Relaxed surfaces of Sr6Ru3O14 (P3)

Miller indices refer to the conventional cell with roughly a = 8.9 Å, c = 5.4 Å. A slab's termination, or an adsorbate's site, needn't be the most stable one. Unless it was free, the lattice is the bulk crystal's, which may come from another functional.

A (10-10) slab (28 O, 6 Ru and 12 Sr atoms, net moment 0.8 μB), relaxed in r2SCAN with the first 18 atoms held:
46
Lattice="10.3008 0 0 -4.8519 9.0682 0 0 0 22.5814" pbc="T T F"
O 4.153 4.403 10.267
O -3.424 8.938 10.267
O 5.67 1.534 10.392
Sr -0.882 3.734 10.379
O -1.906 6.068 10.392
Sr 1.843 8.268 10.379
O 9.318 1.318 10.775
O 1.741 5.852 10.775
Ru 0.919 1.486 11.331
Ru 3.643 6.02 11.331
O 2.818 1.621 11.876
O 5.542 6.155 11.876
Sr 4.82 3.163 12.21
Sr -2.756 7.697 12.21
O 7.506 3.389 12.261
O -0.07 7.923 12.261
O 0.403 3.069 12.401
O 3.127 7.603 12.401
O 4.836 2.29 7.849
O -2.74 6.824 7.849
O 7.436 0.668 8.38
O -0.14 5.203 8.38
Ru 6.351 2.068 8.729
Ru -1.225 6.602 8.729
Sr 9.798 0.048 8.878
Sr 2.221 4.582 8.878
O 7.302 3.553 9.022
O -0.274 8.087 9.022
Sr 3.379 1.113 9.542
Sr 6.104 5.648 9.542
O 1.238 2.511 9.664
O 3.962 7.045 9.664
O 0.531 0.383 13.03
Sr 8.451 1.075 12.953
O 3.256 4.918 13.03
Sr 0.875 5.61 12.953
O 5.922 1.125 13.578
O -1.655 5.659 13.578
Ru 7.723 4.167 13.892
Ru 0.146 8.702 13.892
Sr 1.899 1.987 14.041
Sr 4.624 6.521 14.041
O 6.058 4.527 14.446
O -1.518 9.061 14.446
O 8.582 2.923 14.792
O 1.006 7.457 14.792

A (10-10) slab (28 O, 6 Ru and 12 Sr atoms, net moment 0.2 μB), relaxed in r2SCAN with the first 24 atoms held:
46
Lattice="10.3008 0 0 -4.8519 9.0682 0 0 0 22.5814" pbc="T T F"
O 4.836 2.29 6.599
O -2.74 6.824 6.599
O 7.436 0.668 7.13
O -0.14 5.203 7.13
Ru 6.351 2.068 7.479
Ru -1.225 6.602 7.479
Sr 9.798 0.048 7.628
Sr 2.221 4.582 7.628
O 7.302 3.553 7.772
O -0.274 8.087 7.772
Sr 3.379 1.113 8.292
Sr 6.104 5.648 8.292
O 1.238 2.511 8.414
O 3.962 7.045 8.414
O 4.153 4.403 9.017
O -3.424 8.938 9.017
O 5.67 1.534 9.142
Sr -0.882 3.734 9.129
O -1.906 6.068 9.142
Sr 1.843 8.268 9.129
O 9.318 1.318 9.525
O 1.741 5.852 9.525
Ru 0.919 1.486 10.081
Ru 3.643 6.02 10.081
O 2.813 1.596 10.64
O 5.537 6.13 10.64
Sr 5.025 3.182 10.957
Sr -2.552 7.716 10.957
O 7.581 3.405 11.089
O 0.004 7.939 11.089
O 0.486 3.07 11.15
O 3.21 7.604 11.15
Sr 8.501 1.08 11.738
Sr 0.925 5.615 11.738
O 0.581 0.381 11.767
O 3.306 4.915 11.767
O 5.997 1.142 12.354
O -1.579 5.676 12.354
Ru 7.816 4.181 12.732
Ru 0.24 8.715 12.732
Sr 1.981 1.983 12.791
Sr 4.706 6.517 12.791
O 3.409 0.007 13.24
O 6.134 4.541 13.24
O 8.696 2.924 13.593
O 1.12 7.458 13.593

A (10-10) slab (28 O, 6 Ru and 12 Sr atoms, net moment 0.2 μB), relaxed in r2SCAN with the first 24 atoms held:
46
Lattice="10.3008 0 0 -4.8519 9.0682 0 0 0 22.5814" pbc="T T F"
O 8.582 2.923 6.539
O 1.006 7.457 6.539
O 6.058 4.527 6.886
O -1.518 9.061 6.886
Sr 1.899 1.987 7.291
Sr 4.624 6.521 7.291
Ru 7.723 4.167 7.44
Ru 0.146 8.702 7.44
O 5.922 1.125 7.753
O -1.655 5.659 7.753
O 0.531 0.383 8.302
O 3.256 4.918 8.302
Sr 8.451 1.075 8.378
Sr 0.875 5.61 8.378
O 0.403 3.069 8.93
O 3.127 7.603 8.93
Sr 4.82 3.163 9.122
O 7.506 3.389 9.071
Sr -2.756 7.697 9.122
O -0.07 7.923 9.071
O 2.818 1.621 9.456
O 5.542 6.155 9.456
Ru 0.919 1.486 10
Ru 3.643 6.02 10
O 9.333 1.306 10.558
O 1.756 5.84 10.558
O 5.683 1.592 11.028
Sr -1.038 3.744 10.953
O 4.101 4.417 11.037
O -1.894 6.126 11.028
Sr 1.686 8.278 10.953
O -3.476 8.951 11.037
O 1.209 2.514 11.654
O 3.934 7.048 11.654
Sr 3.361 1.121 11.813
Sr 6.085 5.656 11.813
O 7.24 3.572 12.371
O -0.336 8.106 12.371
Sr 9.746 0.033 12.451
Sr 2.17 4.567 12.451
Ru 6.316 2.063 12.728
Ru -1.26 6.597 12.728
O 7.404 0.658 13.007
O -0.172 5.192 13.007
O 4.772 2.321 13.545
O -2.805 6.855 13.545

A (10-10) slab with CO added as an adsorbate (1 C, 29 O, 6 Ru and 12 Sr atoms), relaxed in r2SCAN with the first 24 atoms held:
48
Lattice="-4.8519 9.0682 0 -10.3008 0 0 0 0 22.5814" pbc="T T F"
O -1.719 2.923 6.539
O -9.295 7.457 6.539
O -4.242 4.527 6.886
O -11.819 9.061 6.886
Sr -8.401 1.987 7.291
Sr -5.677 6.521 7.291
Ru -2.578 4.167 7.44
Ru -10.154 8.702 7.44
O -4.379 1.125 7.753
O -11.956 5.659 7.753
O -9.77 0.383 8.302
O -7.045 4.918 8.302
Sr -1.85 1.075 8.378
Sr -9.426 5.61 8.378
O -9.898 3.069 8.93
O -7.174 7.603 8.93
Sr -5.481 3.163 9.122
O -2.795 3.389 9.071
Sr -13.057 7.697 9.122
O -10.371 7.923 9.071
O -7.483 1.621 9.456
O -4.758 6.155 9.456
Ru -9.382 1.486 10
Ru -6.657 6.02 10
O -8.539 5.822 10.544
O -0.963 1.321 10.565
O -4.594 1.592 11.024
Sr -11.323 3.835 10.952
O -6.195 4.419 11.036
Sr -8.637 8.234 10.952
O -13.794 8.958 11.016
O -12.198 6.137 11.109
O -9.072 2.507 11.645
O -6.378 7.052 11.637
Sr -6.958 1.088 11.814
Sr -4.149 5.676 11.793
O -10.681 8.105 12.193
O -3.046 3.53 12.442
Sr -0.529 0.006 12.451
Sr -8.159 4.57 12.457
Ru -3.963 2.034 12.698
Ru -11.535 6.656 12.925
O -2.914 0.622 13.016
O -10.501 5.129 12.96
O -13.238 6.946 13.483
O -5.478 2.23 13.567
C -10.941 7.05 14.718
O -10.61 7.197 15.804

A (10-10) slab with CO added as an adsorbate (1 C, 29 O, 6 Ru and 12 Sr atoms), relaxed in r2SCAN with the first 24 atoms held:
48
Lattice="-4.8519 9.0682 0 -10.3008 0 0 0 0 22.5814" pbc="T T F"
O -1.719 2.923 6.539
O -9.295 7.457 6.539
O -4.242 4.527 6.886
O -11.819 9.061 6.886
Sr -8.401 1.987 7.291
Sr -5.677 6.521 7.291
Ru -2.578 4.167 7.44
Ru -10.154 8.702 7.44
O -4.379 1.125 7.753
O -11.956 5.659 7.753
O -9.77 0.383 8.302
O -7.045 4.918 8.302
Sr -1.85 1.075 8.378
Sr -9.426 5.61 8.378
O -9.898 3.069 8.93
O -7.174 7.603 8.93
Sr -5.481 3.163 9.122
O -2.795 3.389 9.071
Sr -13.057 7.697 9.122
O -10.371 7.923 9.071
O -7.483 1.621 9.456
O -4.758 6.155 9.456
Ru -9.382 1.486 10
Ru -6.657 6.02 10
O -0.979 1.315 10.556
O -8.549 5.837 10.588
Sr -11.329 3.734 10.923
Sr -8.534 8.315 10.939
O -4.668 1.578 11.03
O -6.162 4.437 11.032
O -12.181 6.141 11.049
O -13.811 8.937 11
O -9.098 2.516 11.639
O -6.361 7.085 11.622
Sr -4.211 5.739 11.832
Sr -7.017 1.062 11.931
O -3.089 3.608 12.315
Sr -0.528 0.133 12.548
Sr -8.053 4.511 12.472
O -10.47 8.173 12.549
Ru -11.161 6.55 12.57
Ru -4.015 2.12 12.679
O -2.93 0.737 13.011
O -10.407 5.035 13.102
O -5.54 2.413 13.516
O -12.977 6.746 13.619
C -13.617 7.812 13.949
O -13.221 8.977 13.873

A (10-10) slab with CO added as an adsorbate (1 C, 29 O, 6 Ru and 12 Sr atoms), relaxed in r2SCAN with the first 24 atoms held:
48
Lattice="-4.8519 9.0682 0 -10.3008 0 0 0 0 22.5814" pbc="T T F"
O -5.465 2.29 6.599
O -13.041 6.824 6.599
O -2.865 0.668 7.13
O -10.441 5.203 7.13
Ru -3.95 2.068 7.479
Ru -11.526 6.602 7.479
Sr -0.503 0.048 7.628
Sr -8.08 4.582 7.628
O -2.998 3.553 7.772
O -10.575 8.087 7.772
Sr -6.922 1.113 8.292
Sr -4.197 5.648 8.292
O -9.063 2.511 8.414
O -6.339 7.045 8.414
O -6.148 4.403 9.017
O -13.724 8.938 9.017
O -4.631 1.534 9.142
Sr -11.183 3.734 9.129
O -12.207 6.068 9.142
Sr -8.458 8.268 9.129
O -0.983 1.318 9.525
O -8.559 5.852 9.525
Ru -9.382 1.486 10.081
Ru -6.657 6.02 10.081
O -7.49 1.559 10.632
O -4.77 6.149 10.621
Sr -5.098 3.294 11.002
Sr -12.897 7.684 10.961
O -9.771 3.079 11.119
O -7.109 7.596 11.141
O -10.304 7.979 11.055
O -2.644 3.451 11.23
Sr -9.401 5.586 11.721
O -9.715 0.403 11.764
Sr -1.795 1.209 11.761
O -6.991 4.921 11.756
O -11.843 5.697 12.174
O -4.32 1.134 12.409
Ru -10.09 8.714 12.69
Sr -8.299 2.03 12.763
Sr -5.598 6.523 12.794
Ru -2.393 4.279 12.969
O -4.208 4.546 13.136
O -11.742 9.053 13.248
O -11.703 2.908 13.561
O -9.218 7.484 13.584
C -12.528 4.968 14.818
O -12.54 5.234 15.93

A (10-10) slab with CO added as an adsorbate (1 C, 29 O, 6 Ru and 12 Sr atoms), relaxed in r2SCAN with the first 24 atoms held:
48
Lattice="-4.8519 9.0682 0 -10.3008 0 0 0 0 22.5814" pbc="T T F"
O -5.465 2.29 6.599
O -13.041 6.824 6.599
O -2.865 0.668 7.13
O -10.441 5.203 7.13
Ru -3.95 2.068 7.479
Ru -11.526 6.602 7.479
Sr -0.503 0.048 7.628
Sr -8.08 4.582 7.628
O -2.998 3.553 7.772
O -10.575 8.087 7.772
Sr -6.922 1.113 8.292
Sr -4.197 5.648 8.292
O -9.063 2.511 8.414
O -6.339 7.045 8.414
O -6.148 4.403 9.017
O -13.724 8.938 9.017
O -4.631 1.534 9.142
Sr -11.183 3.734 9.129
O -12.207 6.068 9.142
Sr -8.458 8.268 9.129
O -0.983 1.318 9.525
O -8.559 5.852 9.525
Ru -9.382 1.486 10.081
Ru -6.657 6.02 10.081
O -4.743 6.127 10.639
O -7.517 1.58 10.675
Sr -12.869 7.818 10.942
Sr -5.307 3.178 10.992
O -9.81 3.08 11.079
O -2.681 3.35 11.134
O -10.285 8.056 11.077
O -7.108 7.59 11.152
O -9.768 0.36 11.728
Sr -1.86 1.029 11.721
O -6.947 4.943 11.754
Sr -9.328 5.648 11.849
O -11.83 5.943 12.266
O -4.358 1.21 12.391
Ru -2.48 4.49 12.571
Ru -10.143 8.807 12.718
Sr -5.533 6.52 12.809
Sr -8.628 2.049 12.934
O -6.945 0.071 13.258
O -4.053 4.546 13.421
C -11.251 3.492 13.53
O -9.232 7.618 13.617
O -10.157 4.091 13.747
O -11.426 2.267 13.773

A (10-10) slab with H added as an adsorbate (1 H, 28 O, 6 Ru and 12 Sr atoms, net moment 1.2 μB), relaxed in RPBE with the first 24 atoms held:
47
Lattice="-4.8181 9.459 0 -10.6197 0 0 0 0 22.7666" pbc="T T F"
O -5.556 2.313 6.603
O -13.274 7.042 6.603
O -2.956 0.719 7.257
O -10.675 5.449 7.257
Ru -4.046 2.155 7.541
Ru -11.765 6.884 7.541
Sr -0.527 0.096 7.82
O -3.105 3.668 7.826
Sr -8.246 4.826 7.82
O -10.824 8.397 7.826
Sr -7.117 1.169 8.345
Sr -4.216 5.898 8.345
O -9.228 2.735 8.521
O -6.327 7.464 8.521
O -9.1 0.027 9.133
O -6.199 4.756 9.133
O -4.795 1.615 9.188
O -12.514 6.345 9.188
Sr -11.515 3.884 9.257
Sr -8.615 8.613 9.257
O -0.883 1.501 9.638
O -8.602 6.23 9.638
Ru -9.561 1.701 10.197
Ru -6.66 6.431 10.197
O -7.686 1.883 10.793
O -4.726 6.566 10.754
Sr -5.463 3.361 11.019
Sr -13.181 8.092 11.028
O -2.815 3.565 11.204
O -7.133 8.043 11.29
O -10.52 8.353 11.281
O -10.017 3.514 11.427
Sr -1.83 1.053 11.832
O -7.007 5.287 11.903
Sr -9.413 6.064 11.909
O -9.999 0.547 11.972
H -10.739 3.331 12.072
O -12.101 5.885 12.433
O -4.44 1.19 12.525
Ru -2.457 4.418 12.816
Sr -5.579 6.786 12.942
Ru -10.192 9.162 12.927
Sr -8.513 1.937 13.033
O -7.057 0.063 13.518
O -12.023 3.105 13.503
O -4.064 4.817 13.523
O -9.323 7.878 13.808

A (10-10) slab with H added as an adsorbate (1 H, 28 O, 6 Ru and 12 Sr atoms, net moment 1.1 μB), relaxed in RPBE with the first 24 atoms held:
47
Lattice="-4.8181 9.459 0 -10.6197 0 0 0 0 22.7666" pbc="T T F"
O -1.721 3.051 6.56
O -9.44 7.78 6.56
O -7.091 0.061 6.854
O -4.19 4.79 6.854
Sr -8.601 2.033 7.304
Sr -5.7 6.762 7.304
Ru -2.544 4.349 7.465
Ru -10.263 9.078 7.465
O -4.446 1.068 7.81
O -12.165 5.798 7.81
O -9.988 0.526 8.349
O -7.087 5.255 8.349
Sr -1.804 1.151 8.443
Sr -9.523 5.881 8.443
O -10.063 3.304 9.006
O -7.162 8.034 9.006
O -2.848 3.54 9.097
O -10.566 8.27 9.097
Sr -5.643 3.382 9.226
Sr -13.362 8.111 9.226
O -7.658 1.831 9.514
O -4.757 6.56 9.514
Ru -9.561 1.701 10.069
Ru -6.66 6.431 10.069
O -0.895 1.514 10.625
O -8.611 6.247 10.617
Sr -11.615 3.928 11.015
Sr -8.775 8.651 11.009
O -9.134 0.013 11.112
O -6.221 4.757 11.122
O -12.49 6.375 11.139
O -4.853 1.65 11.214
O -9.242 2.729 11.745
O -6.337 7.45 11.749
Sr -7.16 1.167 11.939
Sr -4.231 5.926 11.925
Sr -0.539 0.079 12.42
Sr -8.28 4.838 12.423
O -10.851 8.424 12.531
O -3.054 3.733 12.616
Ru -3.902 2.165 12.789
Ru -11.789 6.892 12.819
O -2.915 0.701 13.144
O -10.681 5.46 13.061
O -5.686 2.419 13.677
O -13.329 7.063 13.71
H -5.522 2.46 14.632

A (10-10) slab (56 O, 12 Ru and 24 Sr atoms), relaxed in r2SCAN with the first 40 atoms held:
92
Lattice="10.3008 0 0 -4.8519 9.0682 0 0 0 30.2262" pbc="T T F"
Sr 4.82 3.163 12.21
Sr -2.756 7.697 12.21
O 7.506 3.389 12.261
O -0.07 7.923 12.261
O 0.403 3.069 12.401
O 3.127 7.603 12.401
O 0.587 0.383 12.942
O 3.311 4.917 12.942
Sr 8.561 0.921 13.068
Sr 0.985 5.455 13.068
O 5.858 1.15 13.868
Ru 7.673 4.158 13.858
O -1.718 5.684 13.868
Ru 0.096 8.692 13.858
Sr 1.908 2.065 14.159
Sr 4.633 6.599 14.159
O 6.001 4.296 14.457
O -1.576 8.831 14.457
O 8.37 2.876 14.881
O 0.794 7.41 14.881
O 1.18 4.256 15.345
O 3.905 8.79 15.345
O 3.547 2.855 15.964
O 6.272 7.389 15.964
O 0.849 1.324 16.378
Sr 6.042 2.4 16.374
O 3.574 5.858 16.378
Sr -1.534 6.934 16.374
Ru 2.614 4.361 16.505
Ru 5.338 8.895 16.505
Sr -0.529 3.457 17.076
Sr 2.196 7.991 17.076
O 4.983 0.254 17.338
O 7.708 4.788 17.338
O 7.924 2.082 17.912
O 0.347 6.616 17.912
Sr 2.889 1.413 18.024
O 1.865 3.747 18.037
Sr 5.614 5.947 18.024
O 4.589 8.281 18.037
O 4.801 2.311 7.783
O -2.776 6.845 7.783
O 7.384 0.689 8.316
O -0.192 5.223 8.316
Ru 6.317 2.085 8.649
Ru -1.259 6.619 8.649
Sr 9.752 0.058 8.893
Sr 2.176 4.592 8.893
O 7.231 3.592 8.96
O -0.345 8.126 8.96
Sr 3.315 1.171 9.525
Sr 6.04 5.705 9.525
O 1.176 2.533 9.643
O 3.9 7.067 9.643
O 5.681 1.573 10.313
O 4.11 4.415 10.268
O -1.896 6.107 10.313
O -3.466 8.95 10.268
Sr -1.002 3.72 10.381
Sr 1.723 8.254 10.381
O 9.308 1.301 10.793
O 1.732 5.835 10.793
Ru 0.9 1.492 11.345
Ru 3.625 6.026 11.345
O 2.804 1.634 11.868
O 5.529 6.168 11.868
O 5.527 3.532 18.412
O -2.05 8.066 18.412
Ru 7.424 3.691 18.949
Ru -0.152 8.225 18.949
O -0.99 3.809 19.516
O 1.735 8.343 19.516
Sr 8.752 0.867 19.859
O 1.026 1.054 19.943
Sr 1.176 5.401 19.859
O 3.751 5.588 19.943
O 4.238 0.73 20.061
O 6.962 5.264 20.061
Sr 4.724 3.259 20.616
Sr -2.852 7.793 20.616
O 7.083 2.571 20.665
O -0.493 7.105 20.665
O 2.193 3.326 21.216
O 4.917 7.86 21.216
Ru 1.278 1.837 21.574
Ru 4.002 6.371 21.574
Sr -1.838 4.194 21.667
Sr 0.887 8.728 21.667
O -0.394 2.201 22.101
O 2.331 6.735 22.101
O 2.137 0.592 22.467
O 4.862 5.126 22.467

A (01-11) slab (56 O, 12 Ru and 24 Sr atoms), relaxed in r2SCAN with the first 49 atoms held:
92
Lattice="8.8216 0 0 4.4539 9.3111 0 0 0 32.853" pbc="T T F"
Sr 6.822 2.781 12.047
O 8.535 6.889 12.019
Sr 11.017 7.148 12.112
O 5.654 0.365 12.314
O 2.874 0.73 12.539
Sr 2.499 3.507 12.548
O 9.107 2.476 12.703
O 4.087 5.521 12.831
Ru 4.38 0.773 13.489
Sr 0.505 0.279 13.764
O 4.644 2.51 13.795
O 7.263 4.279 13.937
O 5.997 7.27 13.957
O 10.073 4.658 14.232
Ru 4.501 6.36 14.424
O 12.073 7.728 14.375
Ru 8.811 3.164 14.545
Sr 8.348 6.343 14.502
O 7.538 1.659 14.81
O 8.832 9.072 14.949
O 1.536 2.08 15.133
Sr 6.086 3.351 15.875
O 4.352 5.333 15.873
O 8.497 3.875 16.366
Sr 11.238 9.079 16.394
Sr 2.158 4.134 16.459
O 10.07 6.662 16.66
Sr 2.461 0.493 16.895
O 7.29 7.027 16.886
O 4.701 8.773 17.049
O 4.049 2.507 17.178
Ru 8.796 7.07 17.836
Sr 4.921 6.576 18.111
O 9.06 8.807 18.142
O 7.226 1.265 18.284
O 5.96 4.256 18.304
O 1.213 1.644 18.579
O 3.214 4.714 18.722
Ru 4.463 3.346 18.771
Sr 8.31 3.329 18.849
Ru 8.773 0.15 18.892
O 11.954 7.957 19.157
O 8.794 6.058 19.296
O 5.952 8.377 19.48
Sr 6.048 0.337 20.222
O 4.314 2.319 20.22
O 8.459 0.861 20.713
Sr 11.2 6.065 20.741
Sr 2.12 1.12 20.806
O 5.759 3.403 7.797
Sr 6.729 5.687 8.057
O 2.824 3.695 8.253
O 9.057 5.47 8.358
O 4.209 8.199 8.399
Sr 11.374 6.207 8.511
Ru 4.473 3.546 8.992
Sr 9.414 3.249 9.393
O 4.694 5.348 9.447
O 1.576 0.87 9.613
O 7.302 7.287 9.647
Ru 4.497 9.262 9.766
O 7.746 1.335 9.895
O 10.071 7.634 9.882
Ru 8.821 6.16 10.235
Sr 3.926 0.015 10.33
O 7.556 4.647 10.438
O 4.444 2.62 10.532
O 10.399 5.087 10.746
O 4.44 8.375 11.342
Sr 6.059 6.333 11.539
O 10.045 3.641 21.006
O 4.763 5.906 21.218
Sr 7.019 6.824 21.212
O 7.28 4.053 21.251
O 8.521 8.838 21.553
Ru 8.79 4.014 22.221
O 11.636 7.724 22.398
Sr 4.986 3.655 22.521
O 9.074 5.76 22.567
O 5.748 8.243 22.796
O 5.841 1.217 22.854
Ru 4.428 6.678 22.971
Sr 8.202 0.443 23.1
O 3.17 1.755 23.148
Ru 4.241 0.342 23.202
O 3.231 5.207 23.27
O 8.71 2.945 23.594
O 5.958 5.669 23.652
Sr 10.605 6.748 24.337
O 8.724 8.446 24.559
O 4.039 7.543 24.769
Sr 6.404 7.508 24.962

A (02-21) slab (112 O, 24 Ru and 48 Sr atoms), relaxed in r2SCAN with the first 88 atoms held:
184
Lattice="13.7262 0 0 5.6385 16.7346 0 0 0 29.885" pbc="T T F"
O 9.796 4.362 12.092
Ru 11.223 5.542 12.051
O 12.615 12.729 12.092
Ru 14.042 13.91 12.051
Sr 3.141 1.026 12.319
Sr 5.96 9.393 12.319
O 6.382 4.081 12.514
O 9.201 12.449 12.514
O 2.365 6.867 12.735
O 13.589 8.019 12.737
O 5.184 15.235 12.735
O 16.408 16.387 12.737
Ru 12.63 0.363 12.935
O 5.735 1.384 12.859
Ru 15.449 8.73 12.935
O 8.554 9.751 12.859
O 11.954 2.221 13.144
O 14.773 10.589 13.144
O 0.738 1.069 13.159
O 3.558 9.437 13.159
O 3.451 3.493 13.667
O 6.27 11.86 13.667
O 14.267 4.205 13.849
O 11.482 5.8 13.827
O 17.086 12.572 13.849
O 14.301 14.168 13.827
Sr 10.422 8.168 13.918
Sr 13.241 16.535 13.918
O 8.445 6.43 14.013
O 11.265 14.798 14.013
O 8.595 2.057 14.081
O 11.414 10.424 14.081
Sr 3.892 7.417 14.633
Sr 6.711 15.784 14.633
O 3.447 0.096 14.707
Ru 2.083 3.951 14.703
Sr 9.679 4.215 14.684
Sr 13.731 6.695 14.732
O 6.266 8.463 14.707
Ru 4.902 12.319 14.703
Sr 12.498 12.583 14.684
Sr 16.55 15.062 14.732
O 12.58 0.082 14.895
O 15.399 8.449 14.895
Sr 5.896 3.18 15.009
Sr 8.716 11.547 15.009
O 5.743 5.737 15.201
Ru 7.17 6.918 15.16
O 8.562 14.104 15.201
Ru 9.99 15.285 15.16
Sr 12.814 2.402 15.428
Sr 15.634 10.769 15.428
O 2.329 5.457 15.623
O 5.149 13.824 15.623
O 6.717 1.027 15.845
O 12.038 8.243 15.844
O 9.536 9.395 15.845
O 14.857 16.61 15.844
Ru 8.577 1.738 16.044
O 1.682 2.76 15.967
Ru 11.396 10.105 16.044
O 4.501 11.127 15.967
O 10.412 2.445 16.268
O 7.902 3.597 16.253
O 13.231 10.812 16.268
O 10.721 11.964 16.253
O 13.124 4.868 16.776
O 15.943 13.236 16.776
O 7.429 7.176 16.936
O 10.248 15.543 16.936
Sr 3.55 1.176 17.027
O 10.214 5.58 16.958
Sr 6.369 9.543 17.027
O 13.033 13.947 16.958
O 4.393 7.806 17.122
O 7.212 16.173 17.122
O 4.542 3.432 17.19
O 7.361 11.8 17.19
Sr 10.746 0.425 17.742
Sr 13.565 8.792 17.742
O 13.121 1.472 17.816
Ru 11.756 5.327 17.812
Sr 5.626 5.591 17.793
Sr 9.678 8.071 17.841
O 15.94 9.839 17.816
Ru 14.575 13.694 17.812
Sr 8.445 13.958 17.793
Sr 12.498 16.438 17.841
O 2.955 3.744 7.945
Sr 4.531 5.613 7.917
O 5.774 12.111 7.945
Sr 7.35 13.98 7.917
O 5.199 7.91 8.086
O 8.018 16.277 8.086
O 14.701 5.963 8.298
O 17.521 14.331 8.298
Sr 3.709 1.517 8.733
O 13.823 2.98 8.669
Ru 15.045 4.27 8.656
Sr 6.529 9.884 8.733
O 16.642 11.347 8.669
Ru 17.865 12.637 8.656
Sr 13.799 0.502 8.897
Sr 16.618 8.87 8.897
O 5.983 5.628 9.732
O 8.802 13.995 9.732
O 3.512 6.728 9.804
O 6.331 15.096 9.804
Ru 5.374 7.446 10.062
Ru 8.193 15.814 10.062
O 7.159 8.121 10.236
O 9.978 16.489 10.236
O 1.911 1.001 10.275
O 4.73 9.369 10.275
O 1.846 4.306 10.456
O 4.666 12.673 10.456
O 7.707 2.12 10.723
O 4.733 2.762 10.663
O 10.527 10.487 10.723
O 7.553 11.13 10.663
Sr 14.645 6.663 10.834
Sr 17.464 15.03 10.834
O 12.489 0.728 10.941
O 15.309 9.095 10.941
O 12.638 5.04 11.128
O 15.457 13.407 11.128
Sr 7.793 6.038 11.449
Sr 10.613 14.405 11.449
Sr 13.829 2.808 11.522
Sr 16.649 11.176 11.522
Ru 6.26 2.535 11.594
Sr 4.006 5.117 11.611
O 10.307 7.007 11.595
Ru 9.079 10.902 11.594
Sr 6.825 13.484 11.611
O 13.126 15.375 11.595
Sr 9.978 1.81 11.96
O 5.46 7.054 11.966
Sr 12.798 10.177 11.96
O 8.279 15.421 11.966
Sr 1.871 4.538 17.949
Sr 4.69 12.905 17.949
O 8.544 1.492 18.087
O 11.363 9.859 18.087
O 15.475 7.144 18.159
O 18.294 15.511 18.159
Ru 3.094 8.35 18.31
Ru 5.913 16.718 18.31
Sr 8.817 3.894 18.401
Sr 11.636 12.261 18.401
O 12.069 6.874 18.622
O 14.888 15.241 18.622
O 5.148 1.239 18.97
O 2.707 2.435 18.969
O 11.367 4.07 18.968
O 7.967 9.606 18.97
O 5.526 10.803 18.969
O 14.186 12.437 18.968
Ru 4.518 3.124 19.117
Ru 7.338 11.491 19.117
O 3.829 4.935 19.331
O 6.648 13.302 19.331
O 6.381 3.806 19.42
O 9.2 12.174 19.42
O 9.029 6.175 19.632
O 11.848 14.542 19.632
O 3.7 8.347 19.956
O 6.519 16.714 19.956
O 6.307 6.854 20.169
O 9.126 15.221 20.169
Sr 3.182 0.836 20.708
Sr 6.001 9.204 20.708
Sr 6.621 1.743 20.767
Sr 9.44 10.11 20.767
Ru 7.968 6.514 21.013
Ru 10.787 14.881 21.013
O 4.542 2.838 21.12
O 7.361 11.205 21.12
Sr 5.054 5.152 21.335
Sr 7.873 13.519 21.335
O 8.201 8.22 21.675
O 11.02 16.587 21.675
O 7.406 5.291 22.172
O 10.225 13.659 22.172

A (10-11) slab (56 O, 12 Ru and 24 Sr atoms), relaxed in r2SCAN with the first 50 atoms held:
92
Lattice="8.8216 0 0 -4.3781 9.2932 0 0 0 33.3007" pbc="T T F"
O 4.454 1.597 12.055
Sr -1.841 8.81 12.052
O 2.923 7.239 12.284
O -3.089 6.828 12.535
O 0.012 5.055 12.586
Sr 0.58 2.522 12.958
Ru 4.455 2.605 13.518
O 5.73 3.848 13.552
O 2.95 3.509 13.813
O -0.253 7.834 13.837
O 7.613 1.056 13.881
Sr 4.007 5.981 14.016
Ru 0.161 6.048 14.059
O 1.612 0.605 14.159
O 4.719 1.705 15.035
O 1.657 6.162 15.075
Sr 1.784 8.755 15.086
Ru 0.065 0.772 15.382
O 0.361 2.739 15.389
O -1.089 5.61 15.356
O 4.195 8.11 15.404
Sr -2.144 7.932 15.613
Sr 6.898 3.244 15.906
Sr 2.575 2.519 16.408
O 4.492 4.598 16.411
O 7.339 0.947 16.639
O 1.327 0.537 16.89
O 0.05 8.056 16.941
Sr 0.618 5.524 17.314
Ru 4.493 5.607 17.873
O -3.054 6.85 17.907
O 4.163 1.543 18.193
O -1.17 4.058 18.236
O 2.988 6.511 18.168
Ru 0.198 9.05 18.414
Sr 4.045 8.983 18.371
O 1.649 3.606 18.515
Sr 6.2 2.463 19.442
O 4.757 4.707 19.39
O 1.695 9.164 19.431
Ru 0.103 3.774 19.737
O 0.399 5.741 19.744
O -1.051 8.612 19.711
O -0.211 1.819 19.759
Sr 2.272 1.64 19.968
Sr -1.886 6.246 20.262
Sr 2.613 5.521 20.763
O 4.529 7.6 20.766
O -1.444 3.949 20.995
O 1.365 3.539 21.245
O 0.073 8.102 7.631
O 0.148 1.929 8.287
Sr -3.696 8.798 8.653
Ru 0.07 8.964 9.096
O 5.547 1.081 9.245
O 2.901 0.571 9.432
O -0.315 4.758 9.379
Ru 0.013 3.023 9.626
O 3.258 7.52 9.581
O -2.793 7.008 9.908
Sr 3.881 2.863 9.974
O 1.583 3.217 10.596
Sr 1.71 5.89 10.604
O 0.305 8.048 10.631
O 4.165 5.106 10.859
O -1.167 2.649 10.977
Ru 4.476 7.128 11.027
O -4.037 9.107 11.069
Sr -2.149 5.044 11.221
Sr 6.838 0.237 11.499
O 4.483 1.74 21.493
Sr 0.69 8.453 21.661
Ru 4.612 8.62 22.201
O 1.332 0.694 22.389
O 7.41 0.206 22.599
Sr -0.463 2.597 22.599
O -1.211 7.079 22.57
O 4.179 4.327 22.716
O 1.751 6.583 22.833
Ru 4.566 2.54 23.096
Sr 6.227 5.424 23.75
O 4.842 7.737 23.835
O 6.111 2.804 23.921
O -0.232 4.73 23.901
Sr 2.126 4.501 24.101
Ru 0.092 6.647 24.123
O 0.416 8.661 24.096
O 3.187 2.218 24.239
Sr -1.838 9.029 24.385
Sr 2.595 8.25 24.729
O -1.372 6.848 25.278
O 1.435 6.355 25.457
